Relaxed surfaces of InSSb (R-3m)

Miller indices refer to the conventional cell with roughly a = 4.0 Å, c = 37.8 Å. A slab's termination, or an adsorbate's site, needn't be the most stable one. Unless it was free, the lattice is the bulk crystal's, which may come from another functional.

A (0001) slab (2 In, 2 S and 2 Sb atoms), relaxed in r2SCAN+rVV10 with the first 2 atoms held:
6
Lattice="3.9774 0 0 -1.9887 3.4445 0 0 0 24.1605" pbc="T T F"
In 1.989 1.148 11.074
S 0 2.296 12.184
S 0 0 7.172
In 1.989 1.148 8.28
Sb 1.989 1.148 15.374
Sb 0 0 17.027
